Relaxed surfaces of Rb5Cu5O12 (C2/m)

Miller indices refer to the conventional cell with roughly a = 13.1 Å, b = 4.7 Å, c = 16.2 Å, beta = 110.3°. A slab's termination, or an adsorbate's site, needn't be the most stable one. Unless it was free, the lattice is the bulk crystal's, which may come from another functional.

A (11-2) slab (15 Cu, 36 O and 15 Rb atoms), relaxed in r2SCAN+U:
66
Lattice="7.0382 0 0 1.6117 17.2283 0 0 0 27.6302" pbc="T T F"
O 1.024 3.78 8.14
Rb 2.894 9.347 8.19
O 6.428 6.341 8.483
O 2.265 4.218 8.675
Cu 0.98 5.529 8.669
Cu 6.974 7.925 9.167
O 5.341 8.714 9.171
O 1.583 7.119 9.302
O 4.254 11.113 9.77
Rb 7.639 14.382 9.804
Rb 4.155 6.053 9.937
O 7.535 9.511 9.87
Cu 5.893 10.31 9.852
Rb 1.522 1.849 10.038
O 3.132 13.518 10.339
Cu 4.775 12.704 10.441
O 6.412 11.936 10.561
Cu 3.698 15.063 11.063
O 2.365 16.328 11.089
O 5.309 14.282 11.224
Rb 1.954 11.188 11.44
O 3.584 16.795 11.669
O 6.561 2.133 12.007
Rb 1.232 7.675 12.149
O 4.873 4.671 12.372
O 0.727 2.576 12.639
Cu 6.456 3.858 12.622
O 3.801 7.047 13.014
Cu 5.403 6.231 13.166
O 7.023 5.389 13.378
Rb 6.041 12.764 13.578
O 2.712 9.456 13.685
Rb 0 0 13.815
Cu 4.325 8.614 13.815
O 5.938 7.773 13.945
Rb 2.609 4.464 14.053
O 1.627 11.839 14.253
Cu 3.247 10.997 14.464
O 4.849 10.182 14.616
Cu 2.194 13.37 15.008
O 7.923 14.653 14.991
O 3.777 12.557 15.259
Rb 7.418 9.553 15.481
O 2.089 15.095 15.623
O 5.066 0.434 15.962
Rb 6.696 6.041 16.19
O 3.341 2.947 16.406
O 6.285 0.9 16.541
Cu 4.952 2.165 16.567
O 2.238 5.292 17.069
Cu 3.875 4.525 17.189
O 5.518 3.711 17.291
Rb 7.128 15.38 17.592
Rb 4.495 11.175 17.693
Rb 1.011 2.846 17.826
Cu 2.757 6.918 17.779
O 1.115 7.717 17.76
O 4.396 6.115 17.86
O 7.067 10.109 18.329
O 3.309 8.514 18.459
Cu 1.676 9.303 18.463
Cu 7.67 11.699 18.961
O 6.385 13.011 18.956
O 2.222 10.887 19.147
Rb 5.756 7.881 19.44
O 7.626 13.448 19.491

A (110) slab (15 Cu, 36 O and 15 Rb atoms), relaxed in r2SCAN+U:
66
Lattice="7.0382 0 0 -1.3439 16 0 0 0 29.0087" pbc="T T F"
Rb 3.137 12.156 8.208
O 4.847 14.422 8.492
O -0.97 15.126 8.645
Cu -0.823 13.334 9.027
Rb 5.438 6.994 9.239
O 5.654 11.626 9.178
O 0.809 12.727 9.509
Cu 0.271 10.975 9.617
O -0.245 9.253 9.813
O 1.916 10.35 10.071
Cu 1.397 8.589 10.238
Rb 5.646 0.522 10.365
O 0.852 6.851 10.401
O 3.045 7.888 10.622
Cu 2.486 6.165 10.768
O 1.955 4.432 10.933
Rb 4.477 10.143 11.216
O 4.141 5.523 11.263
Cu 3.557 3.826 11.462
O 3.641 2.027 11.821
O 4.878 2.698 12.068
Rb 1.587 12.616 12.279
Rb -0.307 4.978 12.404
O 3.478 14.928 12.642
O 4.694 15.6 12.968
O 4.212 12.086 13.341
Cu 4.782 13.794 13.259
Rb 3.839 7.419 13.503
Cu 5.837 11.449 13.923
O -0.671 13.195 13.857
O 5.307 9.719 14
Rb 4.083 1.052 14.504
O 6.42 7.288 14.547
Cu -0.109 9.052 14.504
O 0.402 10.816 14.462
O 1.514 8.385 15.009
Cu 0.985 6.655 15.086
O 0.454 4.909 15.151
Rb 2.982 10.684 15.506
Cu 2.04 4.31 15.75
O 2.609 6.017 15.668
O 2.127 2.504 16.041
O 3.344 3.176 16.366
Rb 0.09 13.125 16.605
Rb 5.234 5.488 16.73
O 1.943 15.406 16.941
O 4.524 0.077 17.188
Cu 3.264 14.277 17.546
O 2.68 12.58 17.746
Rb 2.344 7.96 17.793
O 4.866 13.672 18.076
Cu 4.335 11.939 18.24
O 3.776 10.215 18.387
Rb 2.52 1.582 18.644
O 5.969 11.252 18.608
Cu 5.424 9.515 18.771
O 4.905 7.754 18.938
O 0.028 8.851 19.195
Cu -0.488 7.129 19.391
O 6.013 5.376 19.5
O 1.168 6.478 19.831
Rb 1.383 11.109 19.77
Cu 0.606 4.769 19.981
O 0.753 2.978 20.363
O 1.974 3.682 20.517
Rb 3.684 5.948 20.801

A (11-1) slab (30 Cu, 72 O and 30 Rb atoms), relaxed in r2SCAN+U:
132
Lattice="14.0765 0 0 0.1339 16.0558 0 0 0 28.7037" pbc="T T F"
Rb 13.916 6.525 8.676
Rb 6.932 6.395 8.78
Rb 4.719 11.686 9.022
Rb 11.706 11.85 9.184
Rb 2.112 0.874 9.46
O 10.58 3.539 9.743
O 12.44 1.089 9.84
O 3.268 3.495 9.793
O 2.282 6.032 9.788
O 9.392 5.999 9.839
O 1.258 8.534 9.816
O 8.287 8.479 9.844
O 13.635 13.959 9.796
O 7.149 10.919 9.91
O 0.187 11.034 9.884
Cu 12.23 2.894 10.046
Cu 3.884 5.219 9.995
Cu 11.043 5.276 10.024
O 6.344 13.798 10.04
Cu 2.877 7.737 10.062
Cu 9.929 7.735 10.097
Cu 1.822 10.228 10.103
Cu 8.811 10.19 10.124
Cu 0.837 12.699 10.117
O 0.801 14.541 10.149
O 4.83 0.945 10.187
Cu 4.872 2.771 10.186
Cu 7.71 12.606 10.236
O 13.63 1.725 10.29
O 5.527 4.45 10.31
O 12.718 4.606 10.346
O 4.498 6.906 10.266
O 11.579 6.987 10.31
O 3.448 9.461 10.343
O 10.462 9.479 10.359
O 7.568 14.426 10.354
O 6.11 1.462 10.492
O 2.422 11.924 10.47
O 9.352 11.901 10.511
Rb 8.228 3.522 11.132
Rb 1.089 4.002 11.449
Rb 13.022 9.03 11.406
Rb 5.976 8.952 11.459
Rb 12.85 15.502 12.116
Rb 5.878 15.396 12.422
Rb 5.325 5.721 12.962
Rb 12.299 5.813 12.993
Rb 3.115 11.126 13.13
Rb 10.082 11.089 13.147
O 8.964 2.913 13.822
O 10.678 0.371 13.946
O 1.927 2.889 13.945
O 7.883 5.363 13.941
O 0.838 5.351 14.014
O 6.797 7.86 14.013
O 13.836 7.862 13.996
O 5.707 10.313 14.035
O 12.735 10.315 13.974
O 12.006 13.243 13.965
O 3.611 0.328 14.238
Cu 10.56 2.178 14.219
O 4.939 13.221 14.226
Cu 9.488 4.606 14.27
Cu 0.289 9.557 14.35
Cu 13.303 11.997 14.312
Cu 3.512 2.153 14.391
Cu 2.45 4.592 14.354
Cu 1.369 7.075 14.352
Cu 8.408 7.075 14.352
Cu 7.328 9.543 14.433
O 11.876 0.928 14.478
Cu 6.255 11.971 14.484
O 13.204 13.822 14.465
O 4.809 0.906 14.739
O 4.08 3.834 14.729
O 11.108 3.837 14.669
O 2.979 6.287 14.708
O 10.018 6.289 14.69
O 1.901 8.798 14.69
O 8.932 8.786 14.763
O 0.812 11.26 14.758
O 6.137 13.779 14.758
O 7.851 11.236 14.882
Rb 13.7 3.024 15.573
Rb 6.733 3.06 15.556
Rb 4.516 8.336 15.711
Rb 11.49 8.428 15.742
Rb 11.071 14.809 16.282
Rb 4.099 14.703 16.587
Rb 10.839 5.197 17.245
Rb 3.793 5.12 17.298
Rb 1.65 10.147 17.254
Rb 8.587 10.627 17.571
O 0.317 2.225 18.234
O 7.463 2.248 18.192
O 10.706 12.687 18.212
O 6.353 4.671 18.344
O 9.381 15.779 18.349
O 13.367 4.689 18.36
O 5.237 7.163 18.394
O 12.317 7.243 18.437
O 4.097 9.543 18.358
O 11.288 9.7 18.393
O 3.185 12.425 18.414
Cu 9.105 1.543 18.468
Cu 11.943 11.378 18.518
O 11.985 13.204 18.516
Cu 1.902 1.451 18.587
Cu 0.917 3.921 18.601
Cu 8.004 3.959 18.58
Cu 6.886 6.415 18.607
Cu 13.938 6.413 18.642
O 2.071 15.664 18.555
O 10.471 0.351 18.664
Cu 5.773 8.873 18.68
Cu 12.931 8.93 18.709
Cu 4.585 11.255 18.658
O 2.552 3.116 18.819
O 9.666 3.23 18.793
O 3.181 0.19 18.908
O 1.48 5.615 18.888
O 8.528 5.67 18.86
O 0.457 8.117 18.916
O 7.423 8.15 18.865
O 13.547 10.655 18.911
O 4.376 13.06 18.863
O 6.235 10.61 18.96
Rb 0.626 13.276 19.243
Rb 5.109 2.299 19.519
Rb 12.096 2.463 19.682
Rb 9.883 7.754 19.923
Rb 2.899 7.625 20.027
